Relaxed point defects in Y2Ge2O7 (P41212)

Each is one defect in a periodic cell, named by the atoms that it adds and removes. Nearby atoms may have rearranged, and its site needn't be the most stable one. Unless it was free, the lattice is the bulk crystal's, which may come from another functional.

One O vacancy (Ge16O55Y16), relaxed in r2SCAN:
87
Lattice="6.8137 6.8137 0 -6.8137 6.8137 0 0 13.6275 12.4112" pbc="T T T"
O 2.04 8.853 0
O -4.697 5.962 0.549
O 2.115 5.823 0.581
O -0.467 4.506 0.893
O -0.403 11.315 0.877
Ge -4.109 9.174 1.334
Y -2.577 5.82 1.419
Y 4.237 5.799 1.422
Ge 0.649 5.75 1.514
O -2.889 10.436 1.522
O 3.875 10.437 1.549
Ge 0.661 12.602 1.495
O -0.542 7.015 1.567
Ge 2.691 9.167 1.618
O -0.565 13.83 1.558
Y -0.884 9.208 1.658
Y 5.908 9.212 1.683
O -3.01 7.942 2.101
O 3.807 7.916 2.221
O -5.549 9.241 2.362
O 1.227 9.232 2.549
O 1.28 5.426 3.138
O 1.338 12.294 3.101
O -2.449 12.363 3.66
O 4.35 12.373 3.659
O -1.123 9.783 3.982
O -1.111 16.621 3.972
Y -2.433 7.674 4.507
Y -2.415 14.466 4.533
O -3.635 9.697 4.632
O 3.185 9.689 4.636
Ge -2.38 10.893 4.584
Ge 4.431 10.901 4.585
O -0.213 14.162 4.643
O -0.237 7.327 4.697
Ge 1.04 12.955 4.722
Y 1.015 16.19 4.705
Y 0.986 9.363 4.775
Ge -5.8 12.934 4.75
O -4.524 14.044 5.319
O 2.293 14.064 5.331
O 0.956 11.481 5.644
O 0.972 18.269 5.669
O -2.082 11.545 6.206
O 4.732 11.546 6.206
O 4.642 14.6 6.743
O -2.146 14.584 6.767
O 0.416 9.104 7.092
O 0.436 15.92 7.08
Y -4.264 14.614 7.636
Y 2.563 14.642 7.706
Ge 6.12 14.642 7.661
Ge -0.672 14.667 7.689
O 0.513 20.205 7.714
O 0.535 13.415 7.768
O -3.938 16.812 7.775
O 2.883 16.806 7.779
Ge -2.727 18.058 7.826
Ge 4.08 18.061 7.827
Y 0.838 11.213 7.878
Y 0.86 18.008 7.904
O 2.994 12.516 8.44
O 2.969 19.318 8.429
O -1.264 11.179 8.752
O -1.255 17.978 8.752
O -1.333 14.966 9.31
O -1.387 21.721 9.274
O 2.418 21.669 9.862
O 2.427 14.892 10.049
O -5.711 17.435 10.19
O 1.128 17.431 10.31
Y -4.416 19.535 10.728
Ge -4.46 16.318 10.793
Y 2.395 19.557 10.754
O 0.201 19.899 10.844
O 0.202 13.063 10.854
Ge -1.026 14.289 10.917
O -3.191 17.503 10.862
O 3.623 17.552 10.889
Ge -1.064 21.09 10.897
Y -0.994 17.864 10.992
Y 5.799 17.865 10.989
Ge 2.36 16.332 11.077
O -2.308 19.974 11.519
O 4.501 20.038 11.534
O -0.991 22.556 11.83
O -0.852 15.744 11.862
